Relaxed surfaces of Sc2SnO5 (Pnnm)

Miller indices refer to the conventional cell with roughly a = 8.8 Å, b = 8.9 Å, c = 6.4 Å. A slab's termination, or an adsorbate's site, needn't be the most stable one. Unless it was free, the lattice is the bulk crystal's, which may come from another functional.

A (110) slab (40 O, 16 Sc and 8 Sn atoms), relaxed in r2SCAN with the first 26 atoms held:
64
Lattice="6.4197 0 0 0 12.4537 0 0 0 29.3387" pbc="T T F"
O 3.21 4.733 11.923
O 1.601 1.938 12.221
O 4.819 1.938 12.221
O 0 4.834 12.153
O 3.21 11.663 12.77
O 0 11.889 12.877
Sc 0 2.911 12.985
O 3.21 9.105 13.501
O 1.609 6.672 13.675
O 4.811 6.672 13.675
Sn 0 5.946 14.512
O 0 1.7 14.648
O 0 4.037 14.691
Sc 3.21 7.411 14.668
Sc 3.21 10.78 14.67
Sn 0 12.244 14.826
O 1.609 11.518 15.664
O 4.811 11.518 15.664
O 3.21 9.086 15.838
Sc 0 2.825 16.353
O 0 6.301 16.461
O 3.21 6.528 16.568
O 1.601 3.799 17.118
O 4.819 3.799 17.118
O 0 0.903 17.186
O 3.21 1.004 17.415
O 1.616 0.417 7.732
O 4.804 0.417 7.732
Sn 0 12.025 8.32
O 0 10.062 8.416
Sc 3.21 1.191 8.502
O 3.21 3.021 9.408
Sc 0 9.223 10.131
O 0 12.448 10.295
O 3.21 0.496 10.438
O 0 7.23 10.886
O 1.58 10.152 10.938
O 4.84 10.152 10.938
O 3.21 7.37 11.19
Sn 3.21 2.743 11.315
Sn 3.21 9.346 11.595
Sc 1.603 12.306 11.565
Sc 4.816 12.306 11.565
Sc 1.585 6.098 11.676
Sc 4.834 6.098 11.676
Sn 3.21 8.845 17.743
Sc 1.585 12.092 17.663
Sc 4.834 12.092 17.663
Sc 1.603 5.884 17.774
Sc 4.816 5.884 17.774
Sn 3.21 2.994 18.024
O 3.21 10.82 18.149
O 1.58 8.038 18.4
O 4.84 8.038 18.4
O 0 10.96 18.453
O 3.21 5.241 18.901
O 0 5.742 19.044
Sc 0 8.967 19.208
O 3.21 2.716 19.931
Sc 3.21 4.546 20.836
O 0 8.128 20.923
Sn 0 6.165 21.019
O 1.616 5.32 21.607
O 4.804 5.32 21.607

A (110) slab (40 O, 16 Sc and 8 Sn atoms), relaxed in r2SCAN with the first 18 atoms held:
64
Lattice="6.4197 0 0 0 12.4537 0 0 0 27.3917" pbc="T T F"
O 3.21 5.272 11.797
O 0 5.499 11.904
Sc 0 8.975 12.012
O 3.21 2.714 12.527
O 1.609 0.282 12.701
O 4.811 0.282 12.701
Sn 0 12.009 13.539
Sc 3.21 1.02 13.695
Sc 3.21 4.389 13.697
O 0 7.763 13.675
O 0 10.1 13.717
Sn 0 5.854 13.853
O 1.609 5.128 14.691
O 4.811 5.128 14.691
O 3.21 2.695 14.864
Sc 0 8.889 15.38
O 0 12.365 15.488
O 3.21 0.137 15.595
O 0 2.542 7.355
Sn 0 0.812 8.144
O 3.21 9.194 8.112
Sc 3.21 11.076 8.176
O 1.516 12.056 8.297
O 4.904 12.056 8.297
Sc 0 3.992 8.797
O 0 5.897 9.26
O 3.21 6.64 9.502
O 1.665 3.888 9.832
O 4.754 3.888 9.832
Sn 3.21 8.612 9.982
O 0 1.018 10.135
O 3.21 1.057 10.298
O 3.21 10.827 10.281
Sn 3.21 3.024 10.632
Sc 1.609 5.976 10.558
Sc 4.811 5.976 10.558
Sc 1.578 12.21 10.645
Sc 4.842 12.21 10.645
O 1.58 8.165 11.057
O 4.839 8.165 11.057
O 0 10.981 11.209
O 0 6.882 16.183
O 1.58 9.698 16.335
O 4.839 9.698 16.335
Sc 1.578 5.654 16.747
Sc 4.842 5.654 16.747
Sn 3.21 2.386 16.76
Sc 1.609 11.888 16.833
Sc 4.811 11.888 16.833
O 3.21 4.353 17.094
O 3.21 7.036 17.11
O 0 4.392 17.257
Sn 3.21 9.251 17.409
O 1.665 1.522 17.56
O 4.754 1.522 17.56
O 3.21 11.224 17.89
O 0 11.966 18.132
Sc 0 1.417 18.595
O 1.516 5.807 19.095
O 4.904 5.807 19.095
Sn 0 4.598 19.248
Sc 3.21 6.788 19.216
O 3.21 8.67 19.28
O 0 2.868 20.037

A (101) slab (40 O, 16 Sc and 8 Sn atoms), relaxed in r2SCAN with the first 20 atoms held:
64
Lattice="8.9209 0 0 0 10.8039 0 0 0 24.9587" pbc="T T F"
Sc 7.715 1.281 10.596
Sc 5.666 6.683 10.596
Sn 2.314 0.59 11.107
Sn 2.146 5.992 11.107
Sc 4.46 3.171 11.175
Sc 0 8.573 11.175
O 3.252 4.67 12.084
O 1.209 10.072 12.084
O 3.419 1.621 12.345
O 1.042 7.023 12.345
O 7.879 1.245 12.613
O 5.502 6.647 12.613
O 5.669 3.599 12.875
O 7.712 9.001 12.875
Sc 4.46 5.098 13.783
Sc 0 10.5 13.783
Sn 6.774 2.277 13.852
Sn 6.607 7.679 13.852
Sc 3.255 1.586 14.362
Sc 1.206 6.988 14.362
O 5.246 2.853 7.608
O 8.135 8.255 7.608
O 7.661 5.293 7.855
O 5.72 10.695 7.855
Sn 6.575 3.871 8.547
Sn 6.807 9.273 8.547
Sc 4.675 1.311 8.689
Sc 8.707 6.713 8.689
O 8.115 2.693 9.06
O 5.266 8.095 9.06
Sc 1.172 3.099 9.346
Sc 3.288 8.501 9.346
O 3.084 2.41 9.663
O 1.161 5.035 9.703
O 1.377 7.812 9.663
O 3.299 10.437 9.703
O 5.524 4.72 10.056
O 7.858 10.122 10.056
O 5.764 1.84 10.302
O 7.617 7.242 10.302
O 0.788 1.756 10.714
O 3.672 7.158 10.714
O 5.249 1.111 14.244
O 8.133 6.513 14.244
O 1.304 1.027 14.657
O 3.157 6.429 14.657
O 3.397 3.549 14.903
O 1.063 8.951 14.903
O 7.544 0.457 15.295
O 7.76 3.234 15.256
O 5.837 5.859 15.295
O 5.621 8.636 15.256
Sc 7.749 5.17 15.613
Sc 5.632 10.572 15.613
O 3.655 0.174 15.899
O 0.806 5.576 15.899
Sc 0.214 1.556 16.27
Sc 4.246 6.958 16.27
Sn 2.346 4.398 16.411
Sn 2.114 9.8 16.411
O 1.26 2.976 17.104
O 3.201 8.378 17.104
O 0.786 0.014 17.351
O 3.675 5.416 17.351
